Relaxed structures: Pnma IrSi(011) on P3221 SiO2(10-10)

2 cells of IrSi(011) on 3 of SiO2(10-10), with [100] along [0001]; the film is strained by +3.9% and −2.6% in the plane and +0.6% along its normal. The learned potential PET-MAD placed the film on the substrate, for up to three pairs of terminations. DFT then relaxed up to 6 Å on each side of the interface, with the rest of the substrate held and the rest of the film rigid, and the same atoms of each slab alone.

The interface (32 Ir, 90 O and 77 Si atoms), relaxed in r2SCAN+rVV10:
199
Lattice="0 5.3827 0 -14.622 0 0 0 0 46.08" pbc="T T F"
O -10.149 4.505 6.765
O -5.275 4.505 6.765
O -0.401 4.505 6.765
Si -9.779 3.753 8.017
Si -4.905 3.753 8.017
Si -0.031 3.753 8.017
O -10.487 2.419 8.559
O -5.613 2.419 8.559
O -0.739 2.419 8.559
O -13.547 4.196 9.112
O -8.673 4.196 9.112
O -3.799 4.196 9.112
O -12.494 1.178 9.703
O -7.62 1.178 9.703
O -2.746 1.178 9.703
Si -11.027 1.794 9.948
Si -6.153 1.794 9.948
Si -1.279 1.794 9.948
Si -13.462 5.38 10.224
Si -8.588 5.38 10.224
Si -3.714 5.38 10.224
O -10.067 0.599 10.455
O -5.193 0.599 10.455
O -0.319 0.599 10.455
O -11.06 2.972 11.051
O -6.186 2.972 11.051
O -1.312 2.972 11.051
O -12.926 4.76 11.607
O -8.052 4.76 11.607
O -3.178 4.76 11.607
Si -12.003 3.579 12.211
Si -7.129 3.579 12.211
Si -2.255 3.579 12.211
O -12.946 2.396 12.775
O -8.072 2.396 12.775
O -3.198 2.396 12.775
O -11.078 4.193 13.376
O -6.204 4.193 13.376
O -1.33 4.193 13.376
O -10.093 1.19 13.944
O -5.219 1.19 13.944
O -0.345 1.19 13.944
Si -13.49 1.794 14.17
Si -8.616 1.794 14.17
Si -3.742 1.794 14.17
Si -11.053 0 14.47
Si -6.179 0 14.47
Si -1.305 0 14.47
O -12.53 0.604 14.696
O -7.656 0.604 14.696
O -2.782 0.604 14.696
O -13.515 2.984 15.264
O -8.641 2.984 15.264
O -3.767 2.984 15.264
O -10.51 4.779 15.862
O -5.636 4.779 15.862
O -0.762 4.779 15.862
Si -14.449 3.588 16.43
Si -9.575 3.588 16.43
Si -4.701 3.588 16.43
O -10.51 2.398 16.999
O -5.636 2.398 16.999
O -0.762 2.398 16.999
O -13.515 4.193 17.597
O -8.641 4.193 17.597
O -3.767 4.193 17.597
O -12.53 1.19 18.165
O -7.656 1.19 18.165
O -2.782 1.19 18.165
Si -11.053 1.794 18.391
Si -6.179 1.794 18.391
Si -1.305 1.794 18.391
Si -13.49 0 18.691
Si -8.616 0 18.691
Si -3.742 0 18.691
O -10.093 0.604 18.917
O -5.219 0.604 18.917
O -0.345 0.604 18.917
O -11.078 2.984 19.485
O -6.204 2.984 19.485
O -1.33 2.984 19.485
O -12.947 4.779 20.083
O -8.073 4.779 20.083
O -3.199 4.779 20.083
Si -12.012 3.588 20.651
Si -7.138 3.588 20.651
Si -2.264 3.588 20.651
O -12.947 2.398 21.22
O -8.073 2.398 21.22
O -3.199 2.398 21.22
O -11.078 4.193 21.818
O -6.204 4.193 21.818
O -1.33 4.193 21.818
O -10.093 1.19 22.386
O -5.219 1.19 22.386
O -0.345 1.19 22.386
Si -13.49 1.794 22.612
Si -8.616 1.794 22.612
Si -3.742 1.794 22.612
Si -11.063 0.005 22.901
Si -1.31 0.01 22.902
Si -6.165 5.375 22.927
O -12.536 0.603 23.127
O -2.795 0.59 23.124
O -7.646 0.61 23.151
O -13.529 2.965 23.744
O -8.67 2.982 23.707
O -3.755 2.978 23.714
O -10.562 4.764 24.301
O -5.612 4.753 24.32
O -0.743 4.822 24.294
Si -14.574 3.533 24.847
Si -9.682 3.524 24.834
Si -4.706 3.53 24.897
O -1.039 2.349 25.122
O -10.651 2.291 25.273
O -5.707 2.287 25.29
O -3.761 4.022 26.13
O -8.795 4.107 26.053
O -13.841 3.953 26.226
O -12.553 0.725 26.484
O -2.94 1.108 26.605
Si -11.25 1.644 26.628
Si -1.493 1.821 26.573
O -7.67 1.076 26.722
Si -6.135 1.599 26.688
O -0.473 0.711 27.103
O -5.318 0.31 27.175
Si -13.723 5.246 27.239
Si -8.713 5.277 27.175
O -10.107 0.727 27.329
Si -3.755 5.224 27.272
O -11.673 2.915 27.541
O -1.471 3.151 27.516
O -5.794 2.796 27.732
Si -1.238 3.734 29.031
Si -12.087 3.186 29.093
Si -5.065 3.15 29.15
Si -8.531 3.975 29.192
Ir -3.378 4.821 29.628
Ir -13.647 4.857 29.649
Ir -2.975 2.127 29.807
Ir -10.079 2.149 30.032
Ir -14.335 2.197 30.105
Ir -6.454 4.907 30.087
Ir -10.65 4.812 30.226
Ir -7.089 2.237 30.272
Si -1.284 0.46 30.538
Si -12.207 1.187 30.676
Si -8.562 0.442 30.846
Si -4.895 1.162 30.761
Si -3.31 3.105 31.874
Si -14.332 3.765 31.875
Si -10.639 3.162 32.004
Si -6.973 3.814 32.048
Ir -12.327 4.824 32.601
Ir -1.252 2.122 32.703
Ir -4.833 4.844 32.661
Ir -1.751 4.824 32.689
Ir -8.521 2.097 32.776
Ir -12.688 2.108 32.915
Ir -5.343 2.145 32.956
Ir -9.031 4.807 33.001
Si -14.341 0.399 33.658
Si -6.895 0.448 33.719
Si -10.627 1.129 33.706
Si -3.255 1.119 33.67
Si -9.108 3.123 34.766
Si -1.797 3.123 34.766
Si -12.763 3.838 34.763
Si -5.452 3.838 34.763
Ir -14.356 2.158 35.564
Ir -7.045 2.158 35.564
Ir -10.7 4.806 35.555
Ir -3.389 4.806 35.555
Ir -11.116 2.119 35.794
Ir -3.805 2.119 35.794
Ir -7.46 4.842 35.798
Ir -0.149 4.842 35.798
Si -12.726 0.481 36.592
Si -5.415 0.481 36.592
Si -9.071 1.099 36.598
Si -1.76 1.099 36.598
Si -7.43 3.166 37.73
Si -0.119 3.166 37.73
Si -11.082 3.799 37.727
Si -3.771 3.799 37.727
Ir -12.63 2.08 38.442
Ir -5.319 2.08 38.442
Ir -8.974 4.882 38.447
Ir -1.663 4.882 38.447
Ir -9.514 2.171 38.641
Ir -2.203 2.171 38.641
Ir -13.165 4.791 38.633
Ir -5.854 4.791 38.633
Si -11.071 0.417 39.234
Si -3.76 0.417 39.234
Si -7.412 1.162 39.234
Si -0.102 1.162 39.234

The strained slab of Pnma IrSi(011) alone (32 Ir and 32 Si atoms), relaxed in r2SCAN+rVV10:
64
Lattice="0 5.3827 0 -14.622 0 0 0 0 24" pbc="T T F"
Si -12.422 3.125 7.058
Si -5.111 3.125 7.058
Si -8.766 3.813 7.058
Si -1.455 3.813 7.058
Ir -10.344 2.085 7.577
Ir -3.033 2.085 7.578
Ir -13.999 4.852 7.579
Ir -6.688 4.852 7.579
Ir -14.502 2.164 7.75
Ir -7.191 2.164 7.749
Ir -10.845 4.773 7.749
Ir -3.535 4.774 7.749
Si -8.752 0.473 8.492
Si -1.441 0.473 8.492
Si -12.408 1.082 8.491
Si -5.097 1.082 8.491
Si -10.654 3.14 9.647
Si -3.343 3.141 9.647
Si -14.31 3.797 9.648
Si -6.999 3.797 9.647
Ir -8.581 2.132 10.448
Ir -1.27 2.132 10.448
Ir -12.237 4.805 10.447
Ir -4.926 4.805 10.447
Ir -12.698 2.111 10.679
Ir -5.387 2.111 10.679
Ir -9.041 4.825 10.679
Ir -1.73 4.825 10.679
Si -10.618 1.135 11.449
Si -3.307 1.135 11.449
Si -14.274 0.419 11.453
Si -6.963 0.419 11.453
Si -9.022 3.11 12.556
Si -1.711 3.11 12.556
Si -12.678 3.825 12.553
Si -5.367 3.825 12.553
Ir -10.614 4.794 13.345
Ir -3.303 4.794 13.345
Ir -14.27 2.145 13.354
Ir -6.959 2.145 13.354
Ir -11.03 2.107 13.584
Ir -3.719 2.107 13.584
Ir -7.374 4.829 13.588
Ir -0.063 4.829 13.588
Si -12.64 0.469 14.383
Si -5.329 0.469 14.383
Si -8.985 1.087 14.388
Si -1.674 1.087 14.388
Si -7.344 3.153 15.52
Si -0.033 3.153 15.52
Si -10.997 3.786 15.517
Si -3.686 3.786 15.517
Ir -12.545 2.068 16.232
Ir -5.234 2.068 16.232
Ir -8.888 4.87 16.237
Ir -1.577 4.87 16.237
Ir -9.428 2.158 16.431
Ir -2.117 2.158 16.431
Ir -13.08 4.779 16.424
Ir -5.769 4.779 16.424
Si -10.986 0.405 17.024
Si -3.675 0.405 17.024
Si -7.327 1.15 17.024
Si -0.016 1.15 17.024

The interface (32 Ir, 90 O and 77 Si atoms), relaxed in r2SCAN+rVV10:
199
Lattice="0 5.3827 0 -14.622 0 0 0 0 44.8" pbc="T T F"
O -13.638 3.945 6.656
O -8.764 3.945 6.656
O -3.89 3.945 6.656
O -11.87 0.761 6.894
O -6.996 0.761 6.894
O -2.122 0.761 6.894
Si -13.154 5.165 7.445
Si -8.28 5.165 7.445
Si -3.406 5.165 7.445
Si -10.784 1.584 7.663
Si -5.91 1.584 7.663
Si -1.036 1.584 7.663
O -14.216 1.032 7.751
O -9.342 1.032 7.751
O -4.468 1.032 7.751
O -11.064 2.802 8.607
O -6.19 2.802 8.607
O -1.316 2.802 8.607
O -12.652 4.863 9.009
O -7.778 4.863 9.009
O -2.904 4.863 9.009
Si -11.986 3.586 9.704
Si -7.112 3.586 9.704
Si -2.238 3.586 9.704
O -12.996 2.469 10.279
O -8.122 2.469 10.279
O -3.248 2.469 10.279
O -11.05 4.16 10.891
O -6.176 4.16 10.891
O -1.302 4.16 10.891
O -10.09 1.18 11.414
O -5.216 1.18 11.414
O -0.342 1.18 11.414
Si -13.493 1.802 11.659
Si -8.619 1.802 11.659
Si -3.745 1.802 11.659
Si -11.053 0 11.96
Si -6.179 0 11.96
Si -1.305 0 11.96
O -12.53 0.604 12.186
O -7.656 0.604 12.186
O -2.782 0.604 12.186
O -13.515 2.984 12.754
O -8.641 2.984 12.754
O -3.767 2.984 12.754
O -10.51 4.779 13.352
O -5.636 4.779 13.352
O -0.762 4.779 13.352
Si -14.449 3.588 13.92
Si -9.575 3.588 13.92
Si -4.701 3.588 13.92
O -10.51 2.398 14.488
O -5.636 2.398 14.488
O -0.762 2.398 14.488
O -13.515 4.193 15.086
O -8.641 4.193 15.086
O -3.767 4.193 15.086
O -12.53 1.19 15.655
O -7.656 1.19 15.655
O -2.782 1.19 15.655
Si -11.053 1.794 15.881
Si -6.179 1.794 15.881
Si -1.305 1.794 15.881
Si -13.49 0 16.181
Si -8.616 0 16.181
Si -3.742 0 16.181
O -10.093 0.604 16.407
O -5.219 0.604 16.407
O -0.345 0.604 16.407
O -11.078 2.984 16.975
O -6.204 2.984 16.975
O -1.33 2.984 16.975
O -12.947 4.779 17.573
O -8.073 4.779 17.573
O -3.199 4.779 17.573
Si -12.012 3.588 18.141
Si -7.138 3.588 18.141
Si -2.264 3.588 18.141
O -12.947 2.398 18.709
O -8.073 2.398 18.709
O -3.199 2.398 18.709
O -11.078 4.193 19.308
O -6.204 4.193 19.308
O -1.33 4.193 19.308
O -10.093 1.19 19.876
O -5.219 1.19 19.876
O -0.345 1.19 19.876
Si -13.49 1.794 20.102
Si -8.616 1.794 20.102
Si -3.742 1.794 20.102
Si -11.053 0 20.402
Si -6.179 0 20.402
Si -1.305 0 20.402
O -12.53 0.604 20.628
O -7.656 0.604 20.628
O -2.782 0.604 20.628
O -13.515 2.984 21.196
O -8.641 2.984 21.196
O -3.767 2.984 21.196
O -10.505 4.743 21.795
O -5.64 4.785 21.795
O -0.749 4.824 21.795
Si -14.458 3.61 22.317
Si -4.703 3.588 22.343
Si -9.524 3.619 22.446
O -5.62 2.342 22.798
O -0.795 2.41 22.773
O -10.455 2.618 23.388
O -13.468 4.175 23.45
O -3.778 4.168 23.524
O -8.532 4.302 23.517
O -2.841 1.216 23.846
O -7.589 1.253 24.055
Si -1.374 1.8 24.137
O -12.428 1.102 24.201
Si -6.095 1.838 24.246
Si -3.717 0.047 24.534
Si -13.55 5.36 24.54
O -0.425 0.554 24.562
Si -11.007 1.731 24.63
Si -8.439 0.04 24.688
O -5.198 0.619 24.818
O -9.939 0.599 25.042
O -1.406 3.027 25.195
O -5.966 3.148 25.194
O -13.158 4.605 25.92
O -3.005 4.972 25.912
O -7.79 4.771 26.033
O -11.409 2.55 26.13
O -14.022 1.988 26.406
O -3.615 2.471 26.393
Si -2.365 3.552 26.403
O -7.852 2.147 26.516
Si -6.849 3.498 26.515
Si -12.967 3.214 26.693
Si -7.599 1.507 28.018
Si -0.04 1.68 27.957
Si -10.98 2.205 28.034
Si -3.886 2.167 27.978
Ir -5.476 0.55 28.691
Ir -1.618 3.386 28.671
Ir -5.965 3.276 28.762
Ir -12.618 0.585 28.856
Ir -2.247 0.672 28.929
Ir -9.052 3.297 28.905
Ir -13.083 3.291 28.997
Ir -9.559 0.631 29.077
Si -3.813 4.287 29.459
Si -0.097 5.015 29.523
Si -11.054 4.279 29.633
Si -7.473 4.945 29.617
Si -5.922 1.556 30.733
Si -2.306 2.219 30.726
Si -13.246 1.569 30.831
Si -9.593 2.242 30.868
Ir -0.255 3.276 31.413
Ir -3.848 0.557 31.523
Ir -7.463 3.275 31.507
Ir -11.134 0.541 31.588
Ir -4.362 3.256 31.596
Ir -0.688 0.577 31.736
Ir -7.965 0.581 31.778
Ir -11.68 3.247 31.761
Si -2.284 4.238 32.475
Si -9.538 4.265 32.52
Si -5.875 4.947 32.497
Si -13.245 4.951 32.514
Si -11.748 1.571 33.575
Si -4.437 1.571 33.575
Si -8.093 2.286 33.572
Si -0.782 2.286 33.572
Ir -9.685 0.606 34.373
Ir -2.374 0.606 34.373
Ir -13.34 3.255 34.364
Ir -6.029 3.255 34.364
Ir -13.756 0.568 34.603
Ir -6.445 0.568 34.603
Ir -10.1 3.29 34.608
Ir -2.789 3.29 34.608
Si -8.055 4.312 35.402
Si -0.744 4.312 35.402
Si -11.711 4.93 35.407
Si -4.4 4.93 35.407
Si -10.07 1.614 36.54
Si -2.759 1.614 36.54
Si -13.723 2.247 36.536
Si -6.412 2.247 36.536
Ir -7.96 0.529 37.251
Ir -0.649 0.529 37.251
Ir -11.614 3.331 37.256
Ir -4.303 3.331 37.256
Ir -12.154 0.619 37.45
Ir -4.843 0.619 37.45
Ir -8.495 3.24 37.443
Ir -1.184 3.24 37.443
Si -13.712 4.249 38.044
Si -6.401 4.249 38.044
Si -10.053 4.993 38.043
Si -2.742 4.993 38.043
